Relaxed point defects in Ge2As2Se5 (P-3m1)

Each is one defect in a periodic cell, named by the atoms that it adds and removes. Nearby atoms may have rearranged, and its site needn't be the most stable one. Unless it was free, the lattice is the bulk crystal's, which may come from another functional.

One interstitial O atom (As14Ge14OSe35), loosely relaxed in r2SCAN+rVV10:
64
Lattice="7.6965 6.6653 0 -1.9241 9.998 0 0 0 15.8355" pbc="T T T"
Ge 0.004 2.119 1.637
Ge 1.85 5.451 1.639
Ge 5.601 5.465 1.564
Ge -0.142 8.86 1.718
Ge 3.861 8.928 1.722
Ge 1.907 12.091 1.724
Ge 5.702 12.127 1.659
Se -0.091 4.526 3.131
Se 3.804 4.475 3.133
Se -0.024 11.071 3.172
Se 3.847 11.163 3.174
Se 5.819 7.799 3.304
Se 5.74 14.473 3.336
Se 1.96 7.865 3.356
As 3.768 6.404 4.988
As -0.093 6.57 4.976
As 5.78 16.415 5.028
As 1.776 3.246 5.099
As 1.981 9.696 5.089
As 5.779 9.663 5.079
O 1.245 12.447 5.687
As 3.903 13.11 5.675
Se 1.947 5.542 6.438
Se 3.909 8.712 6.444
Se 0.073 8.82 6.424
Se -0.073 2.185 6.516
Se 5.847 5.511 6.51
Se 5.967 12.306 6.614
Se 2.458 12.014 7.356
Se 0.033 4.476 9.342
Se 3.844 4.613 9.303
Se 1.903 7.889 9.298
Se -0.031 11.156 9.283
Se 3.908 11.329 9.251
Se 5.733 14.565 9.329
Se 5.755 7.839 9.365
As 1.914 3.255 10.709
As 1.808 9.897 10.691
As 3.812 13.385 10.662
As -0.037 6.512 10.779
As 3.803 6.642 10.751
As 5.721 16.566 10.766
As 5.887 9.783 10.878
Se 0.04 2.318 12.445
Se 5.766 12.341 12.446
Se 1.906 5.634 12.465
Se 5.774 5.684 12.481
Se 0.033 8.998 12.453
Se 3.903 8.976 12.504
Se 1.945 12.313 12.502
Ge 3.808 4.374 14.092
Ge 1.878 7.686 14.139
Ge 5.695 7.726 14.13
Ge 3.787 11.051 14.111
Ge 5.725 14.371 14.106
Ge -0.056 4.478 14.189
Ge 0.014 11.049 14.157
Se -0.005 6.766 15.678
Se 3.826 13.46 15.723
Se 0.057 0.103 15.782
Se 1.892 3.476 15.757
Se 3.872 6.783 15.758
Se 1.946 10.092 15.764
Se 5.754 10.118 15.808

One interstitial O atom (As14Ge14OSe35, charge -1, atomic moments summing to 0.7 μB), loosely relaxed in r2SCAN+rVV10:
64
Lattice="7.6965 6.6653 0 -1.9241 9.998 0 0 0 15.8355" pbc="T T T"
Ge 5.599 5.517 1.53
Ge 0.004 2.134 1.635
Ge 1.829 5.504 1.652
Ge -0.182 8.878 1.694
Ge 3.815 8.942 1.721
Ge 1.89 12.078 1.739
Ge 5.681 12.146 1.691
Se 3.803 4.526 3.111
Se -0.096 4.57 3.111
Se -0.04 11.078 3.137
Se 3.857 11.157 3.191
Se 5.815 7.805 3.316
Se 5.712 14.512 3.283
Se 1.97 7.916 3.404
As 3.668 6.474 4.886
As 1.745 3.234 5.009
As -0.079 6.602 5.025
As 5.704 16.42 5.029
As 5.771 9.669 5.109
As 2.005 9.811 5.297
O 1.252 12.512 5.518
As 3.872 13.128 5.661
Se 1.91 5.565 6.399
Se -0.063 2.18 6.519
Se 5.861 5.511 6.499
Se 3.943 8.727 6.496
Se 0.092 8.836 6.49
Se 5.967 12.304 6.604
Se 2.49 12.008 7.339
Se 3.991 11.252 9.204
Se 3.852 4.565 9.308
Se 1.927 7.844 9.308
Se -0.044 11.129 9.303
Se 5.739 14.548 9.331
Se 0.038 4.431 9.364
Se 5.787 7.828 9.352
As 1.823 9.809 10.747
As 3.853 13.338 10.666
As 5.707 16.592 10.728
As 1.888 3.181 10.774
As -0.038 6.469 10.799
As 3.8 6.572 10.764
As 5.775 9.839 10.787
Se 0.068 8.971 12.45
Se 0.113 2.274 12.511
Se 1.925 5.623 12.457
Se 5.777 5.644 12.476
Se 3.903 8.965 12.501
Se 1.971 12.295 12.52
Se 5.794 12.314 12.451
Ge 3.819 4.367 14.102
Ge 1.857 7.705 14.127
Ge 5.696 7.717 14.136
Ge -0.022 11.098 14.067
Ge 5.72 14.361 14.111
Ge -0.04 4.432 14.224
Ge 3.789 11.034 14.153
Se -0.009 6.761 15.666
Se 3.889 6.797 15.73
Se 3.839 13.475 15.703
Se 0.057 0.106 15.781
Se 1.916 3.474 15.794
Se 1.993 10.092 15.8
Se 5.771 10.117 15.799

One interstitial B atom (As14BGe14Se35, charge +3), loosely relaxed in r2SCAN+rVV10:
64
Lattice="7.6965 6.6653 0 -1.9241 9.998 0 0 0 15.8355" pbc="T T T"
Se 1.919 3.242 0.003
Se 3.818 13.233 0.048
Se 5.749 16.616 0.029
Se 3.813 6.546 0.069
Se -0.066 6.581 0.053
Se 1.933 9.888 0.058
Ge 0.033 2.144 1.557
Ge 5.762 5.613 1.643
Ge 0.101 8.963 1.605
Ge 1.934 12.299 1.583
Ge 5.786 12.254 1.607
Ge 1.971 5.614 1.66
Ge 3.838 8.856 1.709
Se 3.831 4.343 3.308
Se 1.924 7.67 3.312
Se 5.773 7.678 3.332
Se -0.045 11.004 3.284
Se -0.02 4.365 3.446
Se 3.771 10.996 3.377
Se 5.742 14.326 3.382
As 1.984 3.339 5.024
As 3.874 6.735 4.992
As -1.894 10.014 5.01
As 5.483 10.088 4.968
As 4.006 13.568 4.958
As 0.019 6.269 5.074
As 1.842 9.925 5.057
Se 5.826 5.499 6.448
Se 1.95 5.372 6.477
Se 3.789 8.808 6.465
Se 5.76 12.061 6.469
Se 0.214 1.983 6.618
Se -0.033 9.046 6.642
Se 1.684 11.929 6.677
B -0.043 11.007 7.345
Se -0.032 4.539 9.325
Se 5.725 7.738 9.299
Se 1.924 7.806 9.346
Se 3.876 11.079 9.32
Se 3.788 4.509 9.368
Se -0.041 11.126 9.39
Se 5.723 14.459 9.357
As 7.587 6.736 10.647
As 3.899 6.8 10.749
As 0.052 6.887 10.745
As 5.847 10.219 10.684
As 1.954 3.675 10.792
As 2.15 10.067 10.756
As 3.862 13.521 10.814
Se 1.918 5.544 12.545
Se 5.758 5.531 12.503
Se 3.824 8.889 12.537
Se 1.926 12.219 12.549
Se 5.757 12.224 12.527
Se -0.01 2.189 12.605
Se 0 8.865 12.568
Ge 3.853 4.521 14.136
Ge 1.964 7.915 14.111
Ge 0.019 11.229 14.059
Ge 3.866 11.24 14.081
Ge 5.871 14.494 14.065
Ge -0.019 4.486 14.167
Ge 5.869 7.917 14.158
Se 5.781 9.914 15.832

One interstitial B atom (As14BGe14Se35, charge +1), loosely relaxed in r2SCAN+rVV10:
64
Lattice="7.6965 6.6653 0 -1.9241 9.998 0 0 0 15.8355" pbc="T T T"
Se 1.923 9.899 0.005
Se 5.748 9.879 0.012
Se 0.007 6.63 0.064
Ge 1.922 12.175 1.381
Ge 5.845 5.675 1.545
Ge 0.136 8.792 1.523
Ge 5.85 12.295 1.631
Ge -0.01 2.222 1.697
Ge 1.905 5.448 1.735
Ge 3.999 8.876 1.659
Se -0.072 4.398 3.059
Se 5.818 7.651 3.196
Se 1.87 7.648 3.326
Se 3.862 10.947 3.396
Se 5.814 14.345 3.352
Se 3.664 4.189 3.568
Se 0.015 11.289 3.585
B 2.617 2.863 4.772
As 0.007 6.906 4.838
As 1.99 9.922 5.095
As 3.917 6.299 5.178
As 5.463 10.003 5.16
As -1.794 10.088 5.206
As 4.006 13.243 5.205
As 0.96 3.852 5.585
Se 1.865 12.146 6.322
Se 0.022 8.772 6.47
Se 3.8 8.833 6.52
Se 5.871 5.361 6.562
Se 5.623 12.049 6.582
Se -0.038 1.876 6.839
Se 2.195 5.61 6.757
Se -0.034 4.428 9.311
Se 3.796 11.089 9.332
Se 5.762 14.44 9.334
Se 3.882 4.366 9.35
Se 5.729 7.74 9.353
Se 1.892 7.816 9.375
Se 0.018 11.057 9.354
As 0.058 0.072 10.714
As 2.034 3.372 10.748
As 0.076 6.826 10.713
As 5.861 10.148 10.664
As 3.864 13.45 10.696
As 3.943 6.833 10.777
As 1.997 10.113 10.751
Se 0.041 2.198 12.515
Se 1.927 5.509 12.516
Se 5.784 5.52 12.508
Se -0.016 8.844 12.521
Se 3.86 8.797 12.523
Se 5.798 12.15 12.538
Se 1.913 12.188 12.505
Ge 0.072 4.473 13.946
Ge 2.016 7.795 14.041
Ge 0.05 11.189 14.046
Ge 3.9 4.492 14.135
Ge 3.943 11.162 14.114
Ge 5.8 14.5 14.077
Ge 5.79 7.788 14.179
Se 3.796 13.191 15.742
Se 1.964 3.244 15.808
Se 3.892 6.587 15.775
Se 5.739 16.536 15.8

One interstitial B atom (As14BGe14Se35, charge +2, atomic moments summing to 0.7 μB), loosely relaxed in r2SCAN+rVV10:
64
Lattice="7.6965 6.6653 0 -1.9241 9.998 0 0 0 15.8355" pbc="T T T"
Se 1.963 3.225 0.003
Se 1.925 9.889 0.015
Se 5.749 9.879 0.038
Se 5.745 16.545 0.002
Se -0.021 6.609 0.075
Ge 1.925 12.172 1.395
Ge 5.837 5.659 1.54
Ge 0.131 8.782 1.517
Ge 5.815 12.3 1.63
Ge 1.897 5.456 1.742
Ge 3.99 8.898 1.654
Ge 0.014 2.22 1.753
Se -0.109 4.406 3.182
Se 5.804 7.642 3.244
Se 1.867 7.639 3.33
Se 3.838 10.962 3.377
Se 5.794 14.351 3.354
Se 3.704 4.176 3.521
Se 0.037 11.257 3.541
B 2.71 2.8 4.703
As 0.01 6.908 4.858
As 3.901 6.354 5.137
As 1.968 9.878 5.146
As 5.446 10.003 5.081
As 0.08 0.108 5.164
As 4.042 13.267 5.16
As 1.065 3.775 5.487
Se 1.879 12.116 6.313
Se 5.844 5.397 6.537
Se 0.01 8.797 6.49
Se 3.809 8.816 6.523
Se 5.676 12.047 6.524
Se 2.101 5.605 6.688
Se -0.084 1.943 6.775
Se -0.026 4.416 9.319
Se 3.863 4.38 9.347
Se 5.744 7.748 9.35
Se 3.811 11.108 9.346
Se 5.755 14.441 9.342
Se 1.909 7.782 9.375
Se 0.003 11.064 9.358
As 0.067 0.074 10.714
As 2.024 3.389 10.725
As 0.093 6.828 10.712
As 5.855 10.143 10.666
As 3.875 13.474 10.71
As 3.934 6.825 10.754
As 2.009 10.151 10.769
Se 0.019 2.194 12.544
Se 1.93 5.509 12.531
Se 5.774 5.51 12.532
Se -0.013 8.838 12.53
Se 3.855 8.805 12.538
Se 1.929 12.17 12.52
Se 5.801 12.159 12.555
Ge 0.068 4.471 13.968
Ge 2.015 7.803 14.042
Ge 3.898 4.525 14.141
Ge 0.06 11.184 14.052
Ge 3.958 11.153 14.114
Ge 5.807 14.506 14.074
Ge 5.812 7.809 14.179
Se 3.853 6.564 15.814
Se 3.826 13.191 15.795

One interstitial P atom (As14Ge14PSe35, charge -3), loosely relaxed in r2SCAN+rVV10:
64
Lattice="7.6965 6.6653 0 -1.9241 9.998 0 0 0 15.8355" pbc="T T T"
Ge 5.8 5.635 1.635
Ge 0.077 8.96 1.601
Ge 1.989 12.182 1.588
Ge 0.061 2.226 1.666
Ge 1.871 5.64 1.699
Ge 3.919 8.887 1.686
Ge 5.803 12.192 1.696
Se 0.074 11.109 3.024
Se 5.773 7.714 3.149
Se 3.841 11.173 3.059
Se 5.963 14.446 3.081
Se -0.022 4.28 3.193
Se 3.943 4.5 3.233
Se 1.926 7.737 3.191
As 4.016 13.628 4.745
As 0.014 6.44 5.03
As 3.838 6.592 5.001
As 5.583 9.934 5.212
As 2.258 3.155 5.318
As -1.521 10.124 5.358
As 1.895 10.293 5.494
Se 5.735 5.487 6.312
Se 2.013 5.471 6.439
Se 5.914 12.082 6.393
Se 2.518 12.566 6.407
Se -0.27 8.313 6.57
P 0.077 11.203 6.637
Se 7.029 8.788 6.702
Se 3.677 9 6.66
Se 3.781 4.436 9.393
Se -0.017 4.465 9.366
Se 5.672 7.677 9.39
Se 1.872 7.756 9.359
Se 3.777 11.142 9.376
Se 5.689 14.449 9.383
Se -0.148 11.07 9.519
As 1.895 3.408 10.849
As 0.022 6.693 10.755
As 3.863 6.7 10.797
As 5.711 10.084 10.805
As 3.844 13.386 10.802
As 7.646 6.674 10.905
As 1.899 10.033 10.868
Se 5.747 12.185 12.449
Se -0.072 2.197 12.51
Se 1.856 5.532 12.533
Se 5.702 5.503 12.543
Se 0.01 8.861 12.5
Se 3.845 8.889 12.468
Se 1.883 12.207 12.494
Ge 0.008 4.456 14.144
Ge -0.006 11.169 14.144
Ge 3.868 11.152 14.134
Ge 3.837 4.463 14.182
Ge 1.896 7.793 14.162
Ge 5.744 7.827 14.182
Ge 5.755 14.467 14.2
Se 1.867 3.298 15.713
Se 0.045 6.648 15.706
Se -1.911 9.943 15.702
Se 5.715 9.948 15.716
Se 1.929 10.011 15.705
Se 3.874 13.32 15.685
Se 3.827 6.612 15.798

One interstitial P atom (As14Ge14PSe35, charge -1), loosely relaxed in r2SCAN+rVV10:
64
Lattice="7.6965 6.6653 0 -1.9241 9.998 0 0 0 15.8355" pbc="T T T"
Ge 0.083 2.289 1.638
Ge 0.027 8.89 1.606
Ge 3.95 8.877 1.645
Ge 2.04 12.274 1.574
Ge 2.003 5.543 1.655
Ge 5.824 5.567 1.695
Ge 5.903 12.268 1.694
Se 3.914 4.459 3.144
Se 5.83 14.344 3.136
Se -0.011 11.013 3.17
Se 3.792 11.037 3.183
Se -0.026 4.318 3.259
Se 1.9 7.694 3.269
Se 5.748 7.684 3.292
As 4.058 6.624 4.907
As 2.081 10.033 4.89
As 0.184 6.624 4.975
As -1.512 10.028 5.021
As 2.038 3.334 5.083
As 5.674 10.131 5.134
As 3.955 13.436 5.092
Se 3.744 8.909 6.348
Se 5.744 5.478 6.445
Se 0.088 8.702 6.392
Se 2.093 12.224 6.352
Se 5.704 12.253 6.43
P 1.046 1.721 6.53
Se 1.852 5.385 6.466
Se 6.761 9.164 7.097
Se 3.79 4.404 9.387
Se -0.014 4.501 9.442
Se 1.873 7.709 9.368
Se 3.789 11.067 9.382
Se 5.728 14.408 9.366
Se 5.659 7.647 9.454
Se -0.051 11.033 9.458
As 0.113 6.699 10.736
As 3.936 13.425 10.741
As 2.029 3.461 10.818
As 2 10.096 10.792
As 3.944 6.736 10.859
As -1.819 10.065 10.872
As 5.804 10.114 10.862
Se -0.043 2.165 12.543
Se 5.731 5.467 12.543
Se 3.847 8.833 12.537
Se 5.726 12.136 12.509
Se 1.921 12.16 12.53
Se 1.866 5.489 12.561
Se -0.016 8.868 12.574
Ge 0.058 4.489 14.13
Ge 3.928 4.482 14.146
Ge 0.059 11.113 14.126
Ge 3.888 11.146 14.123
Ge 1.99 7.825 14.205
Ge 5.838 7.826 14.15
Ge 5.863 14.545 14.155
Se 1.841 3.265 15.817
Se -0.032 6.58 15.778
Se 3.789 6.551 15.799
Se 1.9 9.922 15.774
Se 5.719 9.862 15.811
Se 3.803 13.243 15.791
Se 5.779 16.575 15.755

One interstitial P atom (As14Ge14PSe35, charge -2, atomic moments summing to 0.6 μB), loosely relaxed in r2SCAN+rVV10:
64
Lattice="7.6965 6.6653 0 -1.9241 9.998 0 0 0 15.8355" pbc="T T T"
Ge 0.232 2.199 1.62
Ge 5.844 5.538 1.59
Ge 3.906 8.931 1.636
Ge 0.075 8.951 1.558
Ge 2.02 12.239 1.614
Ge 1.964 5.652 1.712
Ge 5.761 12.143 1.704
Se 5.873 14.314 3.039
Se 3.947 4.482 3.12
Se 0.127 11.033 3.06
Se 3.832 11.112 3.143
Se 0.062 4.253 3.22
Se 1.941 7.729 3.225
Se 5.777 7.718 3.246
As 4.042 6.884 4.789
As 3.956 13.567 4.888
As 0.105 6.432 5.003
As -1.493 9.739 5.046
As 5.672 10.103 5.04
As 2.127 3.374 5.06
Se 5.929 5.64 6.227
Se 5.76 12.215 6.31
P 1.165 1.545 6.362
Se 3.828 9.067 6.405
As 1.567 10.428 6.356
Se 1.767 5.346 6.457
Se -0.173 8.361 6.592
Se 2.232 12.849 6.567
Se 6.761 8.889 6.963
Se 1.883 7.715 9.344
Se -0.016 4.437 9.403
Se 3.786 4.47 9.433
Se -0.082 11.013 9.432
Se 3.798 11.067 9.372
Se 5.721 14.38 9.388
Se 5.665 7.611 9.455
As 0.068 6.676 10.712
As 3.876 6.654 10.817
As 5.732 10.034 10.833
As 1.967 10.071 10.808
As 3.939 13.39 10.844
As 1.926 3.455 10.854
As -1.84 10.041 10.89
Se -0.027 2.156 12.52
Se 0.014 8.835 12.526
Se 3.857 8.884 12.511
Se 5.749 12.148 12.473
Se 1.91 12.17 12.506
Se 5.743 5.447 12.55
Se 1.86 5.467 12.553
Ge 3.918 4.478 14.146
Ge 0.05 11.13 14.096
Ge 3.905 11.105 14.089
Ge 0.031 4.466 14.18
Ge 1.931 7.789 14.208
Ge 5.783 7.833 14.168
Ge 5.853 14.458 14.17
Se 0.052 6.595 15.712
Se -1.887 9.915 15.704
Se 1.941 9.937 15.737
Se 5.739 9.882 15.737
Se 1.865 3.238 15.753
Se 3.829 6.576 15.783
Se 3.881 13.293 15.758

One interstitial C atom (As14CGe14Se35, charge +2), loosely relaxed in r2SCAN+rVV10:
64
Lattice="7.6965 6.6653 0 -1.9241 9.998 0 0 0 15.8355" pbc="T T T"
Se 1.845 10.026 0.034
Se 3.844 13.398 0.001
Ge -0.059 8.852 1.353
Ge -0.083 2.259 1.57
Ge 1.913 12.175 1.644
Ge 5.713 5.369 1.721
Ge 3.812 8.867 1.695
Ge 1.927 5.427 1.799
Ge 5.756 12.139 1.775
Se 0 4.453 3.212
Se 1.946 7.684 3.194
Se 5.78 7.843 3.234
Se -0.028 11.04 3.175
Se 3.858 4.428 3.273
Se 3.832 11.168 3.288
Se 5.756 14.424 3.281
As 1.953 2.825 4.966
As 3.662 6.66 5.028
As 5.686 9.752 4.991
As 1.705 9.957 4.963
As 4.222 13.355 5.107
As 5.71 16.572 5.139
As 0.114 6.528 5.199
C 1.363 11.701 5.803
Se -0.111 2.088 6.428
Se 3.757 8.919 6.392
Se 1.999 5.602 6.509
Se 5.906 5.554 6.484
Se 0.047 8.857 6.457
Se 5.958 12.265 6.527
Se 2.509 12.509 6.928
Se -0.025 4.512 9.301
Se 1.878 7.851 9.342
Se 5.655 7.882 9.333
Se -0.032 11.211 9.35
Se 5.825 14.496 9.327
Se 3.885 4.584 9.377
Se 3.799 11.18 9.376
As -0.008 6.671 10.622
As 5.689 9.898 10.736
As 1.783 3.27 10.765
As 3.879 6.628 10.771
As -1.894 9.883 10.824
As 1.832 9.973 10.772
As 3.728 13.301 10.782
Se 0.032 2.304 12.478
Se 5.799 5.661 12.536
Se -0.043 8.974 12.494
Se 3.868 9.002 12.515
Se 1.939 12.296 12.501
Se 1.947 5.617 12.607
Se 5.748 12.278 12.597
Ge 3.852 11.138 13.986
Ge -0.021 4.411 14.081
Ge 5.716 14.375 14.135
Ge 3.793 4.428 14.189
Ge 1.911 7.681 14.17
Ge 5.646 7.764 14.189
Ge -0.069 11.093 14.165
Se -0.004 0.095 15.774
Se 1.949 3.402 15.791
Se 0.015 6.727 15.762
Se 3.853 6.753 15.77
Se 5.807 10.054 15.833

One interstitial C atom (As14CGe14Se35, charge +4), relaxed in r2SCAN+rVV10:
64
Lattice="7.6965 6.6653 0 -1.9241 9.998 0 0 0 15.8355" pbc="T T T"
Se -0.027 6.543 0.022
Se 7.632 6.853 0.014
Se 3.805 13.227 0.007
C -0.03 2.162 0.536
Ge 5.821 5.672 1.52
Ge 1.942 5.664 1.598
Ge 0.089 8.881 1.594
Ge 5.844 12.225 1.6
Ge 3.808 8.879 1.728
Ge 1.966 12.175 1.745
Ge -0.023 2.16 2.5
Se 1.907 7.722 3.169
Se 5.728 7.686 3.252
Se -0.052 10.994 3.347
Se 5.71 14.31 3.349
Se -0.034 4.344 3.414
Se 3.855 4.328 3.428
Se 3.764 11.019 3.395
As 3.834 13.422 4.971
As 2.119 3.355 5.148
As -0.21 6.812 5.121
As 2.142 10.081 5.164
As 3.775 6.624 5.326
As 7.652 6.653 5.303
As 5.932 10.016 5.282
Se 1.993 12.138 6.532
Se 5.888 12.122 6.546
Se 2.017 5.466 6.559
Se 5.714 5.496 6.567
Se -0.183 8.776 6.571
Se 3.784 8.871 6.631
Se -0.016 2.098 6.654
Se 0.019 4.399 9.302
Se 3.858 4.454 9.337
Se 1.885 7.751 9.295
Se 5.718 7.808 9.303
Se 0.007 11.092 9.302
Se 3.795 11.136 9.271
Se 5.735 14.385 9.281
As 5.924 10.011 10.649
As 1.99 10.135 10.591
As 3.926 13.407 10.627
As 2.008 3.546 10.733
As 0.064 6.783 10.679
As 3.881 6.826 10.687
As -1.757 10.11 10.695
Se -0.021 2.178 12.426
Se -0.03 8.82 12.437
Se 1.935 5.51 12.496
Se 5.744 5.479 12.548
Se 3.835 8.859 12.512
Se 1.956 12.156 12.564
Se 5.76 12.249 12.576
Ge 5.768 7.818 13.903
Ge 5.827 14.462 13.947
Ge 0.054 4.524 14.046
Ge 0.108 11.1 13.985
Ge 3.956 4.491 14.061
Ge 2.036 7.872 14.109
Ge 3.901 11.257 14.056
Se 1.647 3.047 15.781
Se 3.802 6.595 15.83
Se 5.978 9.768 15.806
Se 1.865 9.898 15.81

One interstitial C atom (As14CGe14Se35), loosely relaxed in r2SCAN+rVV10:
64
Lattice="7.6965 6.6653 0 -1.9241 9.998 0 0 0 15.8355" pbc="T T T"
Se -0.011 6.685 0.002
Ge 0.01 8.681 1.601
Ge 2.018 12.137 1.573
Ge 0.005 2.212 1.677
Ge 1.942 5.482 1.717
Ge 3.986 8.817 1.687
Ge 5.868 12.158 1.718
Ge 5.783 5.572 1.781
Se 0.083 11.064 3.136
Se 5.824 14.325 3.148
Se 0.001 4.413 3.218
Se 5.86 7.795 3.196
Se 3.906 4.506 3.285
Se 1.928 7.73 3.258
Se 3.845 11.101 3.254
As 1.807 2.783 4.945
As 3.902 6.418 5.018
As 2.122 10.014 5.045
As 0.276 6.665 5.085
As -1.619 9.892 5.118
As 3.956 13.3 5.097
As 5.682 10.134 5.324
C 0.623 1.626 5.835
Se 2.064 12.152 6.386
Se 2.061 5.604 6.46
Se 5.919 5.553 6.469
Se 0.128 8.779 6.485
Se 3.839 8.997 6.481
Se 5.778 12.318 6.518
Se 7.179 9.107 7.039
Se 3.856 4.416 9.327
Se -0.019 11.168 9.349
Se -0.061 4.618 9.4
Se 1.893 7.823 9.409
Se 5.616 7.801 9.41
Se 3.802 11.159 9.377
Se 5.795 14.523 9.373
As 2.032 3.239 10.75
As 3.857 6.762 10.778
As -1.847 9.885 10.829
As 1.971 9.953 10.795
As 5.76 10.004 10.764
As 3.791 13.309 10.767
As -0.029 6.616 10.869
Se -0.011 2.268 12.539
Se 5.786 5.592 12.523
Se 3.834 8.89 12.481
Se -0.028 8.987 12.523
Se 1.934 12.285 12.465
Se 5.773 12.258 12.523
Se 1.88 5.598 12.608
Ge 0.042 4.374 14.053
Ge 5.803 7.742 14.145
Ge 5.736 14.466 14.094
Ge 3.877 4.405 14.204
Ge 1.971 7.665 14.165
Ge -0.029 11.106 14.219
Ge 3.868 11.123 14.245
Se 0.016 0.046 15.748
Se 3.879 13.331 15.739
Se 1.948 3.39 15.755
Se 3.837 6.678 15.771
Se 5.727 9.964 15.818
Se 1.924 10.09 15.811

One interstitial C atom (As14CGe14Se35, charge -2), loosely relaxed in r2SCAN+rVV10:
64
Lattice="7.6965 6.6653 0 -1.9241 9.998 0 0 0 15.8355" pbc="T T T"
Ge 2.144 12.158 1.508
Ge 0.082 2.27 1.64
Ge 1.915 5.524 1.694
Ge 0.02 8.783 1.661
Ge 3.993 8.89 1.714
Ge 5.83 5.606 1.762
Ge 5.877 12.248 1.771
Se 0.035 11.002 3.13
Se 0.021 4.352 3.215
Se 3.967 4.49 3.216
Se 3.852 11.046 3.151
Se 5.8 14.375 3.211
Se 1.877 7.67 3.29
Se 5.785 7.73 3.269
As 0.407 0.416 4.97
As 4.021 6.315 4.99
As 0.217 6.717 5.013
As 1.955 3.217 5.053
As 2.034 9.967 5.166
As 3.95 13.281 5.216
As 5.612 10.042 5.514
C 0.719 2.026 5.803
Se 1.902 5.332 6.406
Se 5.713 5.355 6.488
Se 0.213 8.719 6.473
Se 2.029 12.122 6.465
Se 3.746 8.913 6.589
Se 5.721 12.279 6.623
Se 7.118 9.035 7.113
Se -0.115 11.108 9.31
Se 5.725 14.494 9.347
Se 3.763 4.383 9.361
Se -0.041 4.554 9.422
Se 5.608 7.641 9.371
Se 1.907 7.67 9.353
Se 3.809 11.124 9.378
As 0.041 0.034 10.738
As 2.006 3.328 10.747
As 0.141 6.673 10.792
As 3.868 6.72 10.771
As 2.076 10.127 10.8
As 3.914 13.436 10.76
As 5.826 10.133 10.865
Se -0.061 2.22 12.508
Se 5.762 5.496 12.518
Se -0.023 8.922 12.528
Se 3.825 8.868 12.467
Se 1.921 12.182 12.45
Se 5.727 12.171 12.484
Se 1.862 5.51 12.552
Ge 0.077 4.457 14.118
Ge 5.881 14.571 14.075
Ge 3.932 4.485 14.197
Ge 1.967 7.742 14.196
Ge 5.819 7.806 14.154
Ge 0.013 11.125 14.158
Ge 3.88 11.118 14.156
Se 3.822 6.581 15.738
Se -1.906 9.955 15.715
Se 1.877 3.305 15.768
Se 0.01 6.612 15.766
Se 5.682 9.885 15.799
Se 1.885 9.991 15.779
Se 3.84 13.244 15.765

One interstitial C atom (As14CGe14Se35, charge -1, atomic moments summing to 0.7 μB), loosely relaxed in r2SCAN+rVV10:
64
Lattice="7.6965 6.6653 0 -1.9241 9.998 0 0 0 15.8355" pbc="T T T"
Ge 1.923 12.204 1.517
Ge -0.107 2.173 1.623
Ge -0.104 8.705 1.638
Ge 1.873 5.496 1.684
Ge 5.76 5.479 1.707
Ge 3.751 8.777 1.651
Ge 5.777 12.161 1.731
Se 1.937 7.717 3.083
Se -0.05 11.065 3.116
Se 0.017 4.495 3.17
Se 3.863 4.512 3.219
Se 5.802 7.824 3.221
Se 3.912 11.13 3.214
Se 5.771 14.415 3.181
As 1.869 2.869 4.915
As 7.451 6.554 5.024
As 1.633 9.979 5.008
As 5.732 10.033 5.134
As 3.182 12.895 5.066
As 0.076 6.517 5.19
As 3.805 6.712 5.203
C 1.542 11.9 5.597
Se 0.063 2.075 6.394
Se 5.714 5.682 6.445
Se 2.037 5.646 6.501
Se -0.016 8.932 6.473
Se 3.894 9.111 6.496
Se 6.037 12.153 6.503
Se 2.192 12.434 7.339
Se 0.06 4.484 9.343
Se 1.97 7.877 9.33
Se 5.803 7.91 9.311
Se 0 11.18 9.335
Se 5.805 14.52 9.303
Se 3.881 4.634 9.397
Se 4.004 11.202 9.394
As 0.004 6.619 10.744
As 5.786 9.938 10.748
As 5.772 16.63 10.699
As 1.885 3.273 10.784
As 3.828 6.647 10.807
As 1.913 9.921 10.772
As 3.875 13.291 10.811
Se 0.069 8.962 12.449
Se 0.096 2.287 12.492
Se 2.005 5.651 12.47
Se 5.848 5.657 12.518
Se 3.905 9.002 12.522
Se 2.002 12.302 12.498
Se 5.871 12.335 12.484
Ge -0.03 4.376 14.115
Ge 3.881 4.398 14.124
Ge 1.927 7.736 14.109
Ge -0.02 11.094 14.13
Ge 3.822 11.072 14.146
Ge 5.75 14.427 14.108
Ge 5.747 7.736 14.17
Se 0.059 0.092 15.744
Se 2.022 3.374 15.74
Se 0.048 6.737 15.743
Se 3.91 6.757 15.738
Se 2.005 10.098 15.743
Se 5.849 10.097 15.722
Se 3.902 13.421 15.75
